Relaxed structures from a DFT study of an O vacancy near the interface of SiO2 on the polar faces of 4H-SiC

They can include metastable forms and reference structures, such as a clean host or a free molecule. Learned potentials proposed many of the starting structures, and made any amorphous part.

A periodic cell (C91H8O62Si120, charge +2), relaxed in HSE06:
281
Lattice="11.0972 0 0 -0.4268 11.089 0 -0.8096 0.6209 25.9901" pbc="T T T"
C 4.92 1.677 0.619
C 3.159 7.63 0.631
C 7.958 1.076 0.741
C 4.09 4.661 0.654
C 0.973 5.319 0.747
C 6.162 6.891 0.728
C 8.263 9.07 0.707
C 10.842 0.146 0.771
C 1.89 2.407 0.781
C 10.013 3.08 0.804
C 7.024 3.922 0.802
C 9.18 6.094 0.827
C 0.175 8.311 0.81
C 5.296 9.839 0.791
C 2.31 10.575 0.761
Si 2.733 5.893 1.239
Si 3.615 2.885 1.309
Si 7.025 10.355 1.301
Si 1.454 0.68 1.398
Si 6.593 2.192 1.367
Si 0.606 3.598 1.415
Si 8.748 4.347 1.428
Si 5.79 5.19 1.419
Si 7.867 7.362 1.377
Si 4.867 8.114 1.358
Si 1.886 8.837 1.361
Si 9.977 9.53 1.391
Si 4.025 11.064 1.364
Si 9.627 1.391 1.52
Si -0.227 6.609 1.464
C 6.591 2.169 3.243
C 3.625 2.91 3.198
C 2.753 5.861 3.155
C 7.879 7.342 3.249
C 4.877 8.089 3.229
C 1.906 8.82 3.239
C 7.032 10.333 3.205
C 4.034 11.059 3.239
C 1.469 0.684 3.269
C 9.602 1.407 3.345
C 0.622 3.626 3.28
C 8.738 4.375 3.285
C 5.743 5.135 3.26
C -0.221 6.59 3.306
C 9.999 9.541 3.265
Si 6.169 0.445 3.879
Si 3.183 1.186 3.884
Si 0.212 1.909 3.941
Si 8.3 2.648 3.912
Si 5.316 3.396 3.882
Si 2.34 4.14 3.854
Si 10.451 4.861 3.918
Si 7.459 5.621 3.899
Si 4.448 6.368 3.864
Si 1.495 7.092 3.879
Si 9.586 7.827 3.91
Si 6.593 8.592 3.857
Si 3.606 9.327 3.88
Si 0.618 10.042 3.896
Si 8.727 10.768 3.917
C 2.35 4.136 5.749
C 4.459 6.357 5.748
C 6.594 8.578 5.746
C 6.173 0.429 5.762
C 3.189 1.181 5.772
C 0.206 1.907 5.805
C 8.3 2.643 5.782
C 5.32 3.391 5.763
C 10.449 4.861 5.784
C 7.453 5.611 5.77
C 1.499 7.085 5.76
C 9.59 7.821 5.782
C 3.612 9.317 5.765
C 0.626 10.04 5.781
C 8.728 10.765 5.788
Si 1.486 0.677 6.419
Si 9.584 1.404 6.401
Si 6.593 2.146 6.398
Si 3.619 2.9 6.407
Si 0.646 3.638 6.399
Si 8.736 4.371 6.395
Si 5.738 5.124 6.383
Si 2.767 5.855 6.404
Si -0.211 6.59 6.389
Si 7.872 7.343 6.385
Si 4.891 8.082 6.39
Si 1.913 8.811 6.404
Si 10.016 9.543 6.415
Si 7.02 10.29 6.412
Si 4.042 11.035 6.408
C 1.488 0.675 8.3
C 9.585 1.396 8.265
C 6.591 2.132 8.27
C 3.624 2.89 8.294
C 0.654 3.634 8.266
C 8.739 4.364 8.262
C 5.737 5.12 8.255
C 2.768 5.849 8.29
C -0.204 6.589 8.256
C 7.87 7.342 8.251
C 4.896 8.072 8.275
C 1.916 8.805 8.286
C 10.02 9.543 8.292
C 7.022 10.287 8.297
C 4.044 11.025 8.295
Si 9.171 6.122 8.839
Si 7.884 0.923 8.93
Si 1.919 2.405 8.933
Si 10.049 3.11 8.858
Si 7 3.863 8.851
Si 4.045 4.613 8.927
Si 1.061 5.352 8.921
Si 6.173 6.838 8.905
Si 3.199 7.575 8.925
Si 0.207 8.307 8.913
Si 8.306 9.053 8.918
Si 5.318 9.789 8.937
Si 2.34 10.528 8.927
Si -0.655 11.272 8.92
Si 4.894 1.653 8.951
C 10.062 3.094 10.712
C 6.993 3.847 10.697
C 9.173 6.122 10.682
C 7.89 0.923 10.835
C 1.921 2.408 10.831
C 4.053 4.607 10.825
C 1.064 5.343 10.822
C 6.177 6.83 10.799
C 3.207 7.573 10.822
C 0.206 8.296 10.799
C 8.307 9.046 10.807
C 5.321 9.782 10.837
C 2.337 10.523 10.811
C -0.657 11.275 10.806
C 4.895 1.643 10.871
Si 8.743 4.354 11.099
Si 1.483 0.674 11.414
Si 5.783 5.092 11.403
Si 2.782 5.848 11.442
Si -0.245 6.561 11.403
Si 7.894 7.3 11.4
Si 1.909 8.797 11.427
Si 10.025 9.543 11.403
Si 7.031 10.279 11.449
Si 9.599 1.427 11.459
Si 6.617 2.162 11.461
Si 3.62 2.893 11.49
Si 0.613 3.618 11.451
Si 4.913 8.058 11.479
Si 4.031 10.991 11.489
C 8.752 4.333 12.821
C 1.489 0.669 13.272
C 5.833 5.074 13.288
C 2.809 5.857 13.332
C -0.27 6.525 13.304
C 7.916 7.265 13.297
C 1.891 8.783 13.304
C 10.029 9.553 13.271
C 7.032 10.275 13.337
C 9.597 1.451 13.431
C 6.633 2.169 13.397
C 3.607 2.903 13.436
C 0.58 3.616 13.396
C 4.934 8.045 13.428
C 4.026 10.963 13.414
Si 10.212 4.784 13.84
Si 7.655 5.431 13.8
Si 8.37 2.874 13.877
Si 4.569 6.286 13.94
Si 1.44 7.052 13.889
Si 9.612 7.809 13.853
Si 0.632 10.035 13.886
Si 8.743 10.776 13.925
Si 6.175 0.417 13.965
Si 3.175 1.138 13.96
Si 0.239 1.867 13.993
Si 5.36 3.405 13.968
Si 2.285 4.178 13.958
Si 6.679 8.522 13.972
Si 3.563 9.192 14.057
C 8.741 4.397 15.133
H 1.3 7.099 15.342
O 9.559 7.948 15.488
O 0.693 10.198 15.534
O 6.036 0.406 15.585
O 2.969 1.028 15.597
O 5.491 3.61 15.61
O 2.108 4.458 15.56
O 4.783 6.137 15.586
O 7.012 8.567 15.608
O 8.752 10.527 15.56
O 0.433 1.639 15.662
O 3.322 8.864 15.68
Si 8.511 9.018 16.116
Si 1.547 0.53 16.21
H 8.73 4.436 16.217
Si 5.178 4.886 16.549
H 10.395 1.583 17.045
Si 2.398 5.054 17.012
Si 6.204 0.74 17.13
Si 3.04 8.179 17.136
O 2.395 6.669 17.163
O 7.443 1.784 17.253
O 3.875 4.564 17.466
O 6.298 5.211 17.685
O 8.78 8.988 17.694
O 4.91 1.5 17.76
O 1.234 11.472 17.823
O 9.995 1.39 17.908
O 4.481 8.171 17.878
O 6.028 10.408 17.889
O 1.359 4.231 17.971
O 2.011 9.029 18.067
Si 8.617 2.079 18.303
O 8.902 3.698 18.482
O 9.033 6.501 18.629
Si 5.568 9.057 18.663
Si 8.416 8.005 18.903
Si 1.471 10.285 18.926
O 6.806 8.059 19.019
Si 4.597 2.216 19.173
O 3.036 2.617 19.343
Si 6.005 4.992 19.295
Si 8.844 5.064 19.316
Si 1.747 3.536 19.373
O 5.531 3.471 19.509
O 8.082 1.428 19.691
O 0.08 10.028 19.719
H 5.055 5.942 19.866
O 0.516 2.69 20.082
O 7.441 5.12 20.098
O 4.934 9.544 20.066
O 2.534 10.61 20.128
O 4.97 1.136 20.298
O 1.896 4.883 20.323
O 9.1 8.528 20.264
O 10.19 4.855 20.394
Si 4.057 10.741 20.681
Si 10.059 9.701 20.826
Si 8.517 1.099 21.192
Si -0.503 3.294 21.173
Si 0.645 5.378 21.171
O 9.137 10.965 21.243
O 0.757 6.897 21.521
O 9.367 2.447 21.633
O 7.239 0.932 22.158
O -0.349 9.136 22.196
O 0.32 4.196 22.265
O 4.415 10.72 22.27
Si 0.113 7.723 22.782
Si 5.528 11.592 23.073
O 9.957 6.793 23.233
O 5.183 1.742 23.781
O 1.26 7.77 23.918
O 8.836 4.484 24.125
O 3.762 3.799 24.179
O 2.598 1.533 24.335
O 9.766 2.076 24.311
O 5.138 5.992 24.344
O 3.928 8.13 24.28
O 6.647 8.329 24.291
O 2.301 10.059 24.33
O 8.647 10.462 24.332
O 6.091 10.746 24.319
O -0.037 11.247 24.348
Si 9.578 5.894 24.525
Si 3.984 2.249 24.719
Si 2.433 8.521 24.768
Si 5.336 7.567 24.863
Si 7.263 9.768 24.851
Si 1.462 11.292 24.916
Si 9.608 11.67 24.904
Si 4.008 5.095 25.018
Si 8.803 3.146 25.074
O -0.093 5.724 25.319
O 7.45 2.171 25.352
O 8.518 6.771 25.379
H 1.017 3.039 25.676
H 6.332 4.541 25.701
H -0.665 8.888 25.706
H 4.461 10.465 25.689

A periodic cell (C91H8O62Si120, charge +1, net moment 1 μB), relaxed in HSE06:
281
Lattice="11.0972 0 0 -0.4268 11.089 0 -0.8096 0.6209 25.9901" pbc="T T T"
C 4.922 1.666 0.612
C 4.055 4.652 0.573
C 7.957 1.06 0.734
C 0.968 5.305 0.733
C 6.153 6.873 0.707
C 3.164 7.63 0.653
C 8.26 9.05 0.699
C 10.841 0.124 0.771
C 1.879 2.39 0.766
C 10.01 3.063 0.799
C 7.028 3.908 0.785
C 9.183 6.08 0.798
C 0.177 8.301 0.808
C 5.297 9.829 0.784
C 2.31 10.567 0.759
Si 2.729 5.879 1.219
Si 3.609 2.886 1.264
Si 5.762 5.157 1.343
Si 7.026 10.341 1.286
Si 1.449 0.667 1.389
Si 6.592 2.187 1.35
Si 0.6 3.586 1.402
Si 8.741 4.333 1.401
Si -0.231 6.596 1.443
Si 7.86 7.339 1.352
Si 4.872 8.102 1.352
Si 1.885 8.831 1.361
Si 9.973 9.512 1.383
Si 4.026 11.057 1.353
Si 9.626 1.375 1.51
C 2.746 5.852 3.142
C 6.587 2.161 3.231
C 3.617 2.906 3.17
C 5.726 5.123 3.214
C 7.874 7.329 3.23
C 4.876 8.082 3.223
C 1.901 8.815 3.238
C 7.029 10.323 3.194
C 4.031 11.051 3.23
C 1.464 0.676 3.262
C 9.597 1.397 3.337
C 0.616 3.616 3.27
C 8.733 4.368 3.266
C -0.225 6.58 3.291
C 9.994 9.53 3.26
Si 2.335 4.132 3.836
Si 4.444 6.355 3.841
Si 6.591 8.582 3.843
Si 6.166 0.438 3.865
Si 3.179 1.183 3.865
Si 0.206 1.902 3.929
Si 8.294 2.641 3.894
Si 5.308 3.392 3.854
Si 10.443 4.853 3.901
Si 7.443 5.607 3.867
Si 1.49 7.084 3.865
Si 9.579 7.814 3.894
Si 3.603 9.32 3.869
Si 0.612 10.035 3.887
Si 8.722 10.759 3.906
C 5.311 3.387 5.744
C 2.343 4.131 5.736
C 7.441 5.604 5.747
C 4.452 6.351 5.732
C 1.491 7.08 5.75
C 6.589 8.572 5.734
C 6.167 0.424 5.75
C 3.182 1.179 5.758
C 0.199 1.903 5.796
C 8.293 2.639 5.768
C 10.441 4.856 5.771
C 9.583 7.814 5.769
C 3.606 9.313 5.756
C 0.619 10.036 5.774
C 8.721 10.761 5.779
Si 1.479 0.674 6.408
Si 9.576 1.401 6.388
Si 6.584 2.143 6.381
Si 3.611 2.898 6.392
Si 0.638 3.634 6.386
Si 8.726 4.367 6.377
Si 5.728 5.118 6.365
Si 2.76 5.85 6.389
Si -0.218 6.585 6.376
Si 7.863 7.336 6.367
Si 4.884 8.076 6.375
Si 1.906 8.806 6.393
Si 10.008 9.538 6.403
Si 7.013 10.285 6.399
Si 4.035 11.033 6.394
C 8.731 4.362 8.248
C 5.726 5.117 8.241
C -0.212 6.588 8.245
C 7.861 7.339 8.236
C 1.479 0.675 8.291
C 9.576 1.396 8.255
C 6.581 2.131 8.257
C 3.614 2.89 8.283
C 0.645 3.633 8.257
C 2.759 5.847 8.279
C 4.886 8.07 8.263
C 1.907 8.803 8.277
C 10.011 9.541 8.281
C 7.013 10.286 8.284
C 4.035 11.027 8.284
Si 10.04 3.11 8.849
Si 6.991 3.862 8.836
Si 9.162 6.12 8.825
Si 7.874 0.923 8.917
Si 4.883 1.656 8.942
Si 1.91 2.406 8.926
Si 4.034 4.613 8.918
Si 1.052 5.351 8.912
Si 6.164 6.837 8.889
Si 3.189 7.572 8.917
Si 0.198 8.306 8.902
Si 8.296 9.052 8.904
Si 5.308 9.79 8.923
Si 2.332 10.528 8.917
Si -0.664 11.271 8.909
C 10.053 3.095 10.705
C 6.983 3.85 10.683
C 9.163 6.123 10.669
C 7.879 0.925 10.823
C 1.909 2.412 10.826
C 4.04 4.611 10.819
C 1.053 5.345 10.815
C 6.166 6.833 10.782
C 3.195 7.571 10.817
C 0.196 8.298 10.789
C 8.297 9.048 10.793
C 5.31 9.787 10.823
C 2.329 10.527 10.801
C -0.667 11.277 10.796
C 4.881 1.652 10.865
Si 8.733 4.356 11.09
Si 1.473 0.678 11.406
Si 5.773 5.095 11.387
Si 2.766 5.847 11.448
Si -0.256 6.563 11.395
Si 7.883 7.301 11.386
Si 1.899 8.802 11.418
Si 10.015 9.545 11.394
Si 7.022 10.281 11.437
Si 9.588 1.428 11.454
Si 6.607 2.166 11.45
Si 3.603 2.903 11.496
Si 0.604 3.623 11.453
Si 4.902 8.063 11.463
Si 4.023 11 11.48
C 8.741 4.337 12.812
C 1.478 0.677 13.261
C 5.82 5.081 13.266
C 2.787 5.859 13.347
C -0.283 6.53 13.293
C 7.903 7.268 13.278
C 1.882 8.795 13.292
C 10.018 9.557 13.261
C 7.024 10.277 13.323
C 9.584 1.451 13.427
C 6.622 2.176 13.381
C 0.565 3.625 13.401
C 4.921 8.055 13.403
C 4.021 10.979 13.402
C 3.585 2.92 13.453
Si 10.196 4.791 13.839
Si 7.641 5.436 13.788
Si 9.598 7.812 13.842
Si 8.358 2.881 13.871
Si 4.557 6.297 13.916
Si 1.424 7.069 13.888
Si 0.62 10.044 13.879
Si 8.731 10.772 13.928
Si 6.174 0.425 13.959
Si 3.163 1.147 13.957
Si 0.226 1.872 13.987
Si 5.35 3.414 13.956
Si 2.25 4.195 14.021
Si 6.667 8.524 13.956
Si 3.559 9.213 14.035
C 8.723 4.406 15.128
H 1.268 7.136 15.337
O 4.788 6.161 15.547
O 9.543 7.939 15.472
O 0.674 10.209 15.523
O 6.079 0.415 15.576
O 2.953 1.028 15.588
O 0.427 1.653 15.649
O 5.508 3.628 15.588
O 2 4.485 15.635
O 6.994 8.556 15.587
O 8.737 10.506 15.559
O 3.336 8.932 15.656
Si 8.489 8.995 16.121
Si 1.529 0.539 16.209
H 8.706 4.447 16.212
Si 5.181 4.913 16.512
Si 6.23 0.727 17.135
H 10.402 1.738 17.068
Si 2.398 5.136 17.064
O 2.435 6.748 17.094
Si 3.074 8.244 17.115
O 7.461 1.75 17.319
O 3.873 4.575 17.402
O 4.9 1.457 17.716
O 6.266 5.272 17.651
O 8.745 8.93 17.692
O 4.518 8.19 17.831
O 1.217 11.487 17.812
O 10.034 1.535 17.938
O 6.058 10.397 17.882
O 2.069 9.089 18.064
O 1.48 4.555 18.27
Si 8.618 2.128 18.374
O 8.717 3.749 18.517
O 8.939 6.459 18.709
Si 5.572 9.066 18.668
Si 8.387 7.971 18.933
Si 1.477 10.319 18.929
Si 4.556 2.204 19.107
O 6.779 8.069 19.068
O 2.98 2.554 19.215
Si 5.871 5.034 19.242
O 5.447 3.49 19.41
Si 8.687 5.051 19.476
Si 1.871 3.649 19.556
H 4.838 5.946 19.726
O 0.076 10.023 19.672
O 8.194 1.42 19.77
O 4.881 9.559 20.035
O 7.217 5.198 20.132
O 2.515 10.661 20.149
O 0.529 2.97 20.152
O 4.968 1.166 20.262
O 9.075 8.556 20.262
O 9.795 4.826 20.636
Si 4.056 10.779 20.67
O 2.449 4.622 20.773
Si -0.995 9.661 20.818
Si -0.521 3.549 21.247
Si 8.675 1.126 21.272
O 9.238 10.929 21.337
O 9.557 2.418 21.726
O 1.163 6.679 21.806
Si 1.652 5.17 22.05
O -0.2 8.969 22.067
O 7.345 0.952 22.205
O 4.479 10.755 22.242
O 0.438 4.171 22.448
Si 0.225 7.603 22.777
Si 5.601 11.605 23.061
O 10.01 6.743 23.197
O 5.226 1.723 23.792
O 3.781 3.748 24.137
O 8.836 4.463 24.121
O 1.177 7.823 24.072
O 2.617 1.522 24.335
O 9.776 2.051 24.337
O 5.075 5.975 24.316
O 3.905 8.121 24.279
O 6.639 8.295 24.285
O 2.344 10.071 24.341
O 8.666 10.42 24.338
O 6.112 10.719 24.309
O -0.025 11.22 24.347
Si 9.599 5.87 24.489
Si 4.015 2.233 24.71
Si 3.752 5.178 24.786
Si 5.316 7.534 24.841
Si 2.429 8.537 24.803
Si 7.271 9.732 24.839
Si 1.475 11.288 24.91
Si 9.617 11.641 24.901
Si 8.804 3.127 25.068
O 7.453 2.151 25.349
O -0.085 5.67 25.309
O 8.557 6.77 25.352
H 0.99 3.017 25.662
H 6.28 4.523 25.682
H -0.654 8.879 25.704
H 4.465 10.454 25.681

A periodic cell (C91H8O62Si120), relaxed in HSE06:
281
Lattice="11.0972 0 0 -0.4268 11.089 0 -0.8096 0.6209 25.9901" pbc="T T T"
C 3.99 4.638 0.463
C 4.901 1.646 0.62
C 7.931 1.043 0.735
C 0.936 5.295 0.73
C 6.116 6.848 0.679
C 3.141 7.628 0.658
C 8.238 9.021 0.704
C 10.815 0.104 0.776
C 1.846 2.373 0.759
C 9.981 3.047 0.796
C 6.994 3.889 0.759
C 9.155 6.064 0.79
C 0.154 8.288 0.813
C 5.275 9.815 0.78
C 2.286 10.559 0.762
Si 3.586 2.903 1.212
Si 2.714 5.85 1.18
Si 6.562 2.176 1.34
Si 5.681 5.118 1.256
Si 7.817 7.309 1.335
Si 4.851 8.082 1.335
Si 7.004 10.323 1.273
Si 4.006 11.049 1.349
Si 1.425 0.656 1.385
Si 0.573 3.574 1.392
Si 8.701 4.317 1.38
Si -0.259 6.581 1.434
Si 1.864 8.82 1.358
Si 9.947 9.492 1.384
Si 9.601 1.36 1.505
C 3.591 2.898 3.148
C 2.722 5.84 3.127
C 6.566 2.15 3.227
C 5.693 5.106 3.172
C 7.847 7.312 3.221
C 4.856 8.07 3.215
C 1.879 8.805 3.239
C 7.009 10.31 3.19
C 4.011 11.038 3.231
C 1.441 0.664 3.263
C 9.576 1.385 3.336
C 0.592 3.605 3.266
C 8.706 4.355 3.253
C -0.248 6.567 3.287
C 9.972 9.517 3.263
Si 3.16 1.179 3.849
Si 5.28 3.386 3.83
Si 2.316 4.123 3.818
Si 7.405 5.59 3.84
Si 4.423 6.337 3.816
Si 6.569 8.568 3.831
Si 6.146 0.428 3.855
Si 0.185 1.892 3.922
Si 8.271 2.631 3.884
Si 10.418 4.841 3.888
Si 1.471 7.069 3.851
Si 9.554 7.798 3.884
Si 3.585 9.307 3.86
Si 0.592 10.024 3.883
Si 8.7 10.747 3.9
C 6.151 0.416 5.747
C 5.292 3.379 5.733
C 2.325 4.123 5.729
C 7.42 5.593 5.734
C 4.435 6.341 5.721
C 1.475 7.071 5.744
C 6.573 8.563 5.729
C 3.166 1.172 5.753
C 0.183 1.895 5.794
C 8.277 2.63 5.764
C 10.423 4.847 5.765
C 9.565 7.804 5.765
C 3.59 9.304 5.754
C 0.602 10.028 5.775
C 8.705 10.752 5.778
Si 1.465 0.667 6.401
Si 9.56 1.394 6.382
Si 6.566 2.137 6.37
Si 3.595 2.891 6.381
Si 0.623 3.627 6.377
Si 8.708 4.36 6.366
Si 5.71 5.109 6.353
Si 2.746 5.842 6.378
Si -0.234 6.576 6.367
Si 7.846 7.324 6.355
Si 4.868 8.065 6.364
Si 1.891 8.797 6.386
Si 9.992 9.529 6.396
Si 6.997 10.276 6.391
Si 4.02 11.026 6.385
C 8.72 4.358 8.243
C 5.714 5.112 8.236
C -0.222 6.582 8.242
C 7.85 7.332 8.231
C 1.469 0.671 8.29
C 9.565 1.391 8.253
C 6.569 2.127 8.254
C 3.602 2.886 8.281
C 0.635 3.629 8.254
C 2.749 5.842 8.275
C 4.875 8.064 8.26
C 1.898 8.797 8.277
C 10 9.535 8.279
C 7.002 10.28 8.282
C 4.024 11.022 8.282
Si 10.031 3.106 8.846
Si 6.981 3.858 8.83
Si 9.153 6.116 8.819
Si 7.864 0.919 8.911
Si 4.872 1.653 8.937
Si 1.9 2.402 8.924
Si 4.023 4.608 8.914
Si 1.044 5.346 8.909
Si 6.153 6.832 8.882
Si 3.179 7.565 8.915
Si 0.189 8.301 8.898
Si 8.286 9.046 8.898
Si 5.298 9.785 8.918
Si 2.323 10.523 8.915
Si -0.674 11.267 8.905
C 10.051 3.094 10.707
C 6.98 3.849 10.679
C 9.159 6.122 10.666
C 7.874 0.924 10.82
C 1.904 2.412 10.83
C 4.034 4.61 10.821
C 1.05 5.343 10.819
C 6.161 6.831 10.778
C 3.189 7.567 10.821
C 0.191 8.296 10.787
C 8.292 9.046 10.791
C 5.305 9.785 10.822
C 2.326 10.525 10.804
C -0.671 11.276 10.795
C 4.875 1.652 10.866
Si 8.73 4.355 11.087
Si 1.47 0.677 11.407
Si 6.603 2.166 11.446
Si 5.768 5.094 11.382
Si -0.26 6.561 11.393
Si 7.879 7.3 11.381
Si 1.895 8.8 11.419
Si 10.011 9.543 11.391
Si 7.018 10.281 11.436
Si 9.585 1.427 11.451
Si 3.598 2.904 11.503
Si 0.603 3.624 11.462
Si 2.762 5.842 11.459
Si 4.899 8.061 11.462
Si 4.022 11 11.482
C 8.743 4.339 12.81
C 1.48 0.679 13.264
C 5.82 5.082 13.259
C -0.282 6.531 13.292
C 7.903 7.269 13.275
C 1.882 8.797 13.295
C 10.02 9.559 13.259
C 7.024 10.281 13.325
C 9.586 1.453 13.428
C 6.625 2.18 13.373
C 0.569 3.63 13.422
C 2.788 5.858 13.37
C 4.924 8.057 13.402
C 4.028 10.983 13.409
C 3.585 2.925 13.469
Si 10.195 4.794 13.843
Si 7.64 5.437 13.784
Si 9.599 7.813 13.836
Si 8.359 2.883 13.868
Si 4.565 6.3 13.923
Si 1.423 7.072 13.898
Si 0.622 10.047 13.883
Si 8.734 10.774 13.927
Si 6.182 0.435 13.969
Si 3.166 1.149 13.963
Si 0.229 1.873 13.995
Si 5.356 3.417 13.957
Si 6.67 8.527 13.958
Si 3.562 9.216 14.035
Si 2.252 4.2 14.07
C 8.719 4.408 15.127
H 1.26 7.14 15.347
O 4.832 6.167 15.548
O 9.548 7.937 15.465
O 0.677 10.214 15.528
O 6.122 0.468 15.589
O 2.961 1.027 15.591
O 5.543 3.635 15.584
O 7.005 8.56 15.587
O 8.746 10.507 15.556
O 0.436 1.655 15.654
O 2.017 4.482 15.698
O 3.344 8.946 15.654
Si 8.502 8.996 16.121
Si 1.539 0.542 16.22
H 8.7 4.449 16.212
Si 5.235 4.923 16.516
H 10.434 1.775 17.102
Si 2.452 5.143 17.13
O 2.485 6.758 17.088
Si 3.107 8.256 17.118
Si 6.27 0.763 17.157
O 7.5 1.783 17.379
O 3.937 4.581 17.41
O 6.334 5.281 17.642
O 4.929 1.481 17.735
O 8.786 8.93 17.685
O 4.565 8.207 17.8
O 1.247 11.495 17.819
O 6.103 10.415 17.871
O 10.073 1.552 17.969
O 2.109 9.102 18.072
Si 8.67 2.159 18.432
O 1.62 4.647 18.429
O 8.796 3.78 18.574
Si 5.618 9.075 18.647
O 9.023 6.488 18.766
Si 8.433 7.991 18.947
Si 1.52 10.334 18.943
O 6.819 8.067 19.038
Si 4.625 2.232 19.142
Si 5.956 5.043 19.242
O 3.075 2.635 19.319
O 5.572 3.488 19.404
Si 8.779 5.078 19.547
Si 2.002 3.754 19.748
H 4.9 5.934 19.713
O 0.124 10.037 19.692
O 8.263 1.448 19.827
O 4.916 9.555 20.008
O 7.285 5.239 20.149
O 2.574 10.688 20.143
O 5.052 1.164 20.265
O 0.637 3.055 20.263
O 9.074 8.636 20.266
O 9.865 4.865 20.723
Si 4.118 10.782 20.664
Si -0.949 9.684 20.846
O 2.581 4.625 21.021
Si 8.759 1.173 21.333
Si -0.406 3.623 21.372
O 9.325 10.972 21.387
O 9.643 2.466 21.767
O 1.245 6.637 21.941
O -0.165 8.933 22.055
O 4.559 10.726 22.222
O 7.415 0.969 22.25
Si 1.855 5.185 22.391
O 0.529 4.199 22.598
Si 0.245 7.573 22.801
Si 5.653 11.583 23.073
O 9.996 6.741 23.196
O 5.233 1.641 23.817
O 3.927 3.703 24.141
O 8.814 4.447 24.118
O 1.109 7.866 24.145
O 4.942 5.994 24.236
O 9.725 2.017 24.339
O 3.881 8.197 24.275
O 6.615 8.248 24.284
O 2.319 10.095 24.335
O 6.144 10.681 24.311
O -0.04 11.24 24.348
O 2.611 1.542 24.352
O 8.678 10.357 24.356
Si 3.488 5.204 24.454
Si 9.584 5.857 24.478
Si 4.038 2.223 24.717
Si 5.255 7.494 24.8
Si 2.403 8.563 24.813
Si 7.271 9.668 24.841
Si 1.46 11.31 24.912
Si 9.594 11.613 24.906
Si 8.771 3.112 25.066
O -0.111 5.64 25.308
O 8.549 6.763 25.348
O 7.421 2.138 25.352
H 0.944 2.999 25.656
H 6.211 4.491 25.654
H -0.673 8.867 25.709
H 4.443 10.442 25.677
